Relaxed point defects in In2O3 (Ia-3)

Each is one defect in a periodic cell, named by the atoms that it adds and removes. Nearby atoms may have rearranged, and its site needn't be the most stable one. Unless it was free, the lattice is the bulk crystal's, which may come from another functional.

Ni in place of one In atom (In31NiO48, charge -1, atomic moments summing to 1.9 μB), loosely relaxed in r2SCAN:
80
Lattice="0 0 -10.1578 0 10.1578 0 10.1578 0 0" pbc="T T T"
In 7.668 2.146 -10.138
O 3.669 1.346 -9.193
O 6.513 3.723 -9.194
O 1.432 6.425 -9.203
O 8.782 8.84 -9.248
O 9.246 1.373 -8.843
O 0.966 3.67 -8.814
O 6.054 6.505 -8.821
O 4.1 8.729 -8.826
O 1.315 9.246 -8.787
O 6.424 0.957 -8.727
O 3.734 4.106 -8.737
O 8.822 6.056 -8.732
In 5.085 2.534 -7.969
In 0.02 7.669 -8.015
In 8.01 10.135 -7.671
In 2.854 0 -7.647
In 2.19 5.086 -7.626
In 7.28 5.077 -7.629
In 10.157 2.513 -7.306
In 5.079 7.626 -7.284
O 1.345 0.968 -6.49
O 8.818 4.102 -6.508
O 3.738 6.048 -6.507
O 6.432 9.191 -6.517
O 4.105 1.423 -6.425
O 6.047 3.653 -6.421
O 0.965 6.514 -6.437
O 9.2 8.724 -6.428
O 8.728 1.334 -6.059
O 1.421 3.735 -6.054
O 6.503 6.418 -6.052
O 3.65 8.819 -6.058
In 5.077 0 -5.082
In 10.156 0 -5.081
In 2.533 2.191 -5.073
In 7.625 2.876 -5.08
In 5.077 5.078 -5.081
In 10.156 5.079 -5.082
In 2.53 7.281 -5.083
In 7.622 7.966 -5.089
O 6.505 1.339 -4.105
O 3.652 3.739 -4.112
O 8.733 6.423 -4.11
O 1.427 8.823 -4.105
O 0.956 1.433 -3.734
O 9.19 3.642 -3.727
O 6.418 4.109 -3.656
O 1.338 6.055 -3.655
O 4.108 6.504 -3.741
O 6.05 8.735 -3.737
O 8.81 9.19 -3.673
O 3.722 0.965 -3.646
In 5.076 2.531 -2.879
In 10.157 7.643 -2.858
In 2.144 0.022 -2.491
In 7.301 0 -2.516
In 2.875 5.08 -2.535
In 7.966 5.071 -2.537
In 5.07 7.623 -2.193
In 10.135 2.488 -2.148
O 8.84 0.912 -1.377
O 1.334 4.101 -1.431
O 6.422 6.05 -1.425
O 3.732 9.201 -1.436
O 6.055 1.428 -1.337
O 4.101 3.652 -1.342
O 9.189 6.487 -1.348
O 0.912 8.782 -1.321
O 8.724 3.732 -0.96
O 3.642 6.433 -0.969
O 6.486 8.812 -0.97
O 1.372 1.316 -0.913
Ni 0 0.001 -0.001
In 5.078 0 -0.003
In 2.512 2.854 -0.003
In -0.001 5.079 -0.003
In 5.078 5.078 -0.002
In 7.643 7.302 -0.002
In 2.487 8.011 -0.025

Ni in place of one In atom (In31NiO48, charge +1), loosely relaxed in r2SCAN:
80
Lattice="0 0 -10.1578 0 10.1578 0 10.1578 0 0" pbc="T T T"
Ni 0.006 0.005 -10.152
In 5.084 0.006 -10.152
In 0.006 5.085 -10.152
In 5.084 5.085 -10.152
In 7.667 2.159 -10.115
In 2.526 2.876 -10.118
O 8.908 8.918 -9.361
O 3.689 1.362 -9.202
O 6.536 3.738 -9.181
O 1.432 6.47 -9.192
O 9.374 1.261 -8.907
O 1.252 9.374 -8.896
O 0.956 3.69 -8.797
O 6.057 6.539 -8.827
O 4.042 8.753 -8.807
O 6.469 0.966 -8.725
O 3.738 4.12 -8.72
O 8.818 6.128 -8.742
In 5.104 2.559 -7.952
In 0.041 7.667 -8
In 8.011 10.129 -7.655
In 2.876 0.041 -7.632
In 2.206 5.104 -7.6
In 7.286 5.108 -7.618
In 0.04 2.526 -7.283
In 5.062 7.629 -7.275
O 1.361 0.957 -6.468
O 8.838 4.112 -6.527
O 3.741 6.063 -6.488
O 9.203 8.738 -6.458
O 6.433 9.193 -6.525
O 4.12 1.438 -6.42
O 6.063 3.67 -6.417
O 0.976 6.537 -6.421
O 8.753 1.351 -6.116
O 6.501 6.429 -6.052
O 1.438 3.738 -6.038
O 3.631 8.839 -6.046
In 0.006 0.006 -5.073
In 5.085 0.006 -5.073
In 2.559 2.207 -5.053
In 7.629 2.883 -5.096
In 0.006 5.085 -5.074
In 5.085 5.086 -5.073
In 2.54 7.287 -5.051
In 7.611 7.963 -5.092
O 6.539 1.331 -4.1
O 3.67 3.742 -4.095
O 8.732 6.431 -4.108
O 1.416 8.819 -4.031
O 0.966 1.432 -3.688
O 9.193 3.633 -3.725
O 6.429 4.106 -3.657
O 4.106 6.501 -3.73
O 6.05 8.733 -3.726
O 8.809 9.214 -3.679
O 3.738 0.977 -3.621
O 1.331 6.057 -3.62
In 5.107 2.541 -2.871
In 10.129 7.644 -2.864
In 2.158 0.041 -2.491
In 2.883 5.063 -2.529
In 7.963 5.066 -2.546
In 7.295 10.129 -2.514
In 5.066 7.612 -2.195
In 10.129 2.503 -2.146
O 1.351 4.043 -1.405
O 6.431 6.05 -1.425
O 3.7 9.204 -1.421
O 6.128 1.417 -1.339
O 4.112 3.632 -1.32
O 9.213 6.479 -1.35
O 8.92 0.795 -1.247
O 0.796 8.908 -1.241
O 8.737 3.7 -0.954
O 3.632 6.433 -0.965
O 6.479 8.809 -0.945
O 1.26 1.252 -0.784
In 7.643 7.295 -0.029
In 2.502 8.012 -0.029

Ni in place of one In atom (In31NiO48, atomic moments summing to 1 μB), loosely relaxed in r2SCAN:
80
Lattice="0 0 -10.1578 0 10.1578 0 10.1578 0 0" pbc="T T T"
In 7.661 2.16 -10.103
In 2.499 2.858 -10.137
O 8.872 8.922 -9.339
O 3.666 1.355 -9.207
O 6.513 3.741 -9.185
O 1.427 6.458 -9.203
O 1.253 9.346 -8.895
O 9.249 1.389 -8.825
O 0.955 3.692 -8.808
O 6.054 6.536 -8.834
O 4.041 8.74 -8.826
O 6.416 0.958 -8.723
O 3.726 4.114 -8.735
O 8.813 6.113 -8.742
In 5.081 2.551 -7.961
In 0.031 7.68 -8.02
In 2.848 0.026 -7.653
In 8.007 0.007 -7.659
In 2.19 5.099 -7.62
In 7.275 5.103 -7.626
In 10.156 2.535 -7.286
In 5.063 7.636 -7.291
O 1.342 0.965 -6.487
O 8.814 4.122 -6.512
O 3.736 6.056 -6.508
O 9.191 8.738 -6.465
O 6.43 9.198 -6.529
O 4.1 1.431 -6.427
O 6.048 3.663 -6.421
O 0.963 6.531 -6.441
O 6.492 6.43 -6.057
O 3.636 8.833 -6.068
O 8.735 1.346 -6.049
O 1.422 3.737 -6.047
In 5.075 0.003 -5.082
In 10.153 0.003 -5.081
In 2.536 2.195 -5.064
In 7.615 2.883 -5.083
In 5.075 5.082 -5.082
In 10.153 5.083 -5.083
In 2.534 7.282 -5.081
In 7.613 7.969 -5.099
O 6.514 1.332 -4.095
O 3.657 3.734 -4.107
O 8.728 6.427 -4.117
O 1.415 8.818 -4.114
O 0.958 1.426 -3.699
O 9.186 3.634 -3.723
O 6.414 4.108 -3.656
O 1.336 6.043 -3.651
O 4.101 6.501 -3.744
O 6.049 8.733 -3.737
O 8.806 9.199 -3.677
O 3.72 0.966 -3.635
In 5.087 2.529 -2.873
In 10.152 7.63 -2.877
In 2.142 0 -2.505
In 2.875 5.061 -2.538
In 7.958 5.066 -2.544
In 7.301 10.138 -2.511
In 5.068 7.613 -2.203
In 10.118 2.484 -2.144
O 1.336 4.051 -1.422
O 6.423 6.05 -1.429
O 9.194 6.472 -1.356
O 3.733 9.206 -1.441
O 8.896 0.818 -1.268
O 6.108 1.424 -1.338
O 4.095 3.628 -1.33
O 0.9 8.776 -1.338
O 8.722 3.707 -0.961
O 3.636 6.423 -0.979
O 6.483 8.809 -0.957
O 1.278 1.241 -0.824
In 2.488 8.005 -0.06
In 5.074 0.004 -0.003
Ni 10.154 0.003 -0.002
In 5.074 5.082 -0.004
In 10.153 5.082 -0.002
In 7.649 7.308 -0.027

Ni in place of one In atom (In31NiO48, charge +3), loosely relaxed in r2SCAN:
80
Lattice="0 0 -10.1578 0 10.1578 0 10.1578 0 0" pbc="T T T"
In 2.515 2.883 -10.152
In 7.63 7.29 -10.15
O 6.494 3.741 -9.178
O 8.875 8.815 -9.158
O 3.525 1.245 -9.057
O 1.423 6.613 -9.122
O 9.172 1.432 -8.86
O 0.962 3.753 -8.841
O 5.997 6.553 -8.837
O 6.412 0.979 -8.731
O 3.731 4.075 -8.742
O 8.782 6.033 -8.735
O 4.008 8.891 -8.72
O 1.355 9.635 -8.125
In 5.072 2.533 -7.97
In 10.065 7.517 -7.851
Ni 3.139 -0.001 -7.62
In 2.221 5.078 -7.621
In 7.228 5.078 -7.62
In 7.968 10.156 -7.62
In 10.064 2.638 -7.389
In 5.072 7.622 -7.27
O 1.355 0.516 -7.115
O 4.006 1.265 -6.521
O 8.781 4.122 -6.505
O 3.731 6.08 -6.498
O 6.412 9.177 -6.509
O 5.996 3.602 -6.403
O 0.962 6.402 -6.399
O 9.172 8.723 -6.38
O 3.525 8.911 -6.184
O 8.876 1.34 -6.083
O 1.423 3.542 -6.12
O 6.494 6.414 -6.061
In 7.63 2.864 -5.09
In 0.003 5.022 -5.056
In 5.099 5.103 -5.064
In 2.516 7.273 -5.089
In 5.09 10.116 -5.079
In 2.622 2.232 -5.016
In 7.609 7.918 -5.048
In 10.102 10.098 -5.007
O 6.514 1.323 -4.151
O 3.685 3.761 -4.109
O 8.75 6.396 -4.103
O 1.43 8.808 -4.075
O 1.015 1.397 -3.849
O 9.198 3.62 -3.755
O 3.773 0.967 -3.68
O 6.44 4.108 -3.666
O 1.346 6.029 -3.66
O 4.101 6.537 -3.749
O 6.043 8.723 -3.74
O 8.809 9.148 -3.601
In 5.122 2.559 -2.884
In 0.016 7.592 -2.856
In 2.89 5.078 -2.541
In 7.97 5.077 -2.541
In 2.235 10.156 -2.542
In 7.26 10.156 -2.54
In 0.016 2.563 -2.227
In 5.123 7.596 -2.198
O 8.81 1.008 -1.481
O 1.346 4.126 -1.423
O 6.441 6.047 -1.418
O 3.773 9.189 -1.404
O 6.042 1.431 -1.342
O 4.1 3.619 -1.334
O 9.198 6.536 -1.328
O 1.015 8.757 -1.235
O 1.43 1.346 -1.008
O 8.75 3.759 -0.98
O 3.685 6.394 -0.974
O 6.514 8.832 -0.93
In 10.101 0.056 -0.077
In 2.622 7.923 -0.066
In 5.091 0.038 -0.003
In 7.609 2.237 -0.035
In 0.003 5.133 -0.028
In 5.1 5.052 -0.019

Ni in place of one In atom (In31NiO48, charge -3, atomic moments summing to 2 μB), loosely relaxed in r2SCAN:
80
Lattice="0 0 -10.1578 0 10.1578 0 10.1578 0 0" pbc="T T T"
In 2.539 2.871 -10.15
In 5.07 5.086 -10.154
In 10.155 5.086 -10.156
In 0.049 0.014 -10.118
In 5.043 0.024 -10.129
In 7.615 7.292 -10.148
In 2.563 8.007 -10.1
O 3.599 1.335 -9.173
O 6.49 3.739 -9.19
O 1.433 6.422 -9.191
O 8.749 8.83 -9.191
O 9.187 1.435 -8.818
O 0.961 3.658 -8.823
O 6.036 6.521 -8.816
O 4.101 8.809 -8.776
O 6.428 0.979 -8.734
O 3.735 4.119 -8.732
O 8.819 6.064 -8.726
O 1.394 9.221 -8.687
In 5.038 2.505 -7.961
In 0.042 7.652 -7.965
Ni 2.898 0.001 -7.622
In 7.96 -0.001 -7.621
In 2.191 5.078 -7.621
In 7.27 5.078 -7.621
In 0.043 2.504 -7.277
In 5.037 7.652 -7.281
O 1.394 0.935 -6.556
O 4.102 1.351 -6.465
O 8.819 4.09 -6.519
O 3.735 6.038 -6.508
O 6.428 9.18 -6.505
O 6.037 3.637 -6.426
O 0.961 6.496 -6.419
O 9.187 8.72 -6.423
O 6.491 6.418 -6.054
O 3.601 8.82 -6.067
O 8.75 1.326 -6.049
O 1.434 3.735 -6.048
In 2.563 2.148 -5.141
In 7.616 2.864 -5.093
In 5.071 5.071 -5.087
In 10.155 5.07 -5.086
In 2.539 7.286 -5.091
In 7.616 7.96 -5.083
In 0.05 10.142 -5.124
In 5.043 10.133 -5.112
O 6.495 1.326 -4.124
O 3.643 3.721 -4.126
O 8.727 6.415 -4.111
O 1.422 8.808 -4.091
O 0.977 1.426 -3.762
O 3.74 0.956 -3.657
O 9.181 3.649 -3.745
O 6.415 4.101 -3.66
O 1.334 6.048 -3.656
O 4.107 6.495 -3.734
O 6.042 8.726 -3.742
O 8.824 9.197 -3.667
In 5.069 2.529 -2.893
In 10.156 7.626 -2.873
In 7.276 -0.001 -2.541
In 2.876 5.079 -2.541
In 7.952 5.078 -2.543
In 2.194 10.156 -2.543
In 10.156 2.531 -2.211
In 5.07 7.627 -2.191
O 8.824 0.961 -1.416
O 1.334 4.111 -1.425
O 6.415 6.052 -1.426
O 3.74 9.198 -1.429
O 6.041 1.428 -1.342
O 4.107 3.659 -1.349
O 9.18 6.51 -1.339
O 0.977 8.732 -1.322
O 1.424 1.348 -0.995
O 8.727 3.741 -0.976
O 3.645 6.435 -0.956
O 6.494 8.83 -0.957
In 7.616 2.197 -0.001

Ni in place of one In atom (In31NiO48, charge +2, atomic moments summing to 0.9 μB), loosely relaxed in r2SCAN:
80
Lattice="0 0 -10.1578 0 10.1578 0 10.1578 0 0" pbc="T T T"
In 0.039 0.04 -10.135
In 5.076 0.036 -10.148
In 2.491 2.897 -10.147
In 7.622 7.297 -10.149
In 2.563 8.006 -10.119
O 6.48 3.743 -9.182
O 1.42 6.476 -9.172
O 8.818 8.83 -9.183
O 3.441 1.243 -9.037
O 9.188 1.43 -8.821
O 0.948 3.695 -8.825
O 5.995 6.548 -8.831
O 6.407 0.988 -8.738
O 3.722 4.064 -8.733
O 8.792 6.071 -8.723
O 4.058 8.955 -8.666
O 1.524 9.287 -8.599
In 5.062 2.522 -7.96
In 0.017 7.626 -7.936
Ni 2.921 -0.001 -7.622
In 7.968 0 -7.62
In 2.187 5.079 -7.62
In 7.254 5.08 -7.619
In 0.019 2.532 -7.303
In 5.061 7.637 -7.28
O 1.521 0.868 -6.639
O 4.059 1.202 -6.578
O 8.791 4.087 -6.517
O 3.723 6.095 -6.506
O 6.406 9.171 -6.503
O 5.993 3.61 -6.407
O 0.949 6.461 -6.416
O 9.187 8.729 -6.418
O 3.438 8.917 -6.204
O 8.816 1.328 -6.058
O 1.422 3.682 -6.068
O 6.481 6.414 -6.055
In 2.562 2.152 -5.123
In 7.622 2.862 -5.091
In 10.137 5.049 -5.082
In 5.071 5.085 -5.069
In 2.491 7.262 -5.093
In 7.622 7.942 -5.073
In 0.039 10.12 -5.105
In 5.077 10.122 -5.092
O 6.498 1.323 -4.137
O 3.644 3.72 -4.136
O 8.734 6.412 -4.103
O 1.442 8.799 -4.085
O 0.987 1.402 -3.786
O 3.749 0.947 -3.704
O 9.177 3.641 -3.746
O 6.413 4.103 -3.663
O 1.323 6.036 -3.657
O 4.081 6.529 -3.747
O 6.032 8.721 -3.743
O 8.826 9.182 -3.656
In 5.077 2.541 -2.899
In 10.152 7.619 -2.855
In 2.216 0.001 -2.541
In 7.282 0.001 -2.54
In 2.874 5.08 -2.542
In 7.946 5.079 -2.541
In 10.152 2.54 -2.227
In 5.077 7.618 -2.182
O 8.828 0.978 -1.424
O 1.324 4.123 -1.425
O 6.414 6.056 -1.42
O 3.749 9.211 -1.382
O 6.031 1.436 -1.339
O 4.079 3.632 -1.335
O 9.178 6.517 -1.336
O 0.986 8.757 -1.296
O 1.444 1.359 -0.996
O 8.734 3.749 -0.976
O 3.645 6.438 -0.947
O 6.497 8.835 -0.944
In 7.622 2.216 -0.009
In 5.072 5.074 -0.012
In 10.137 5.109 0.001
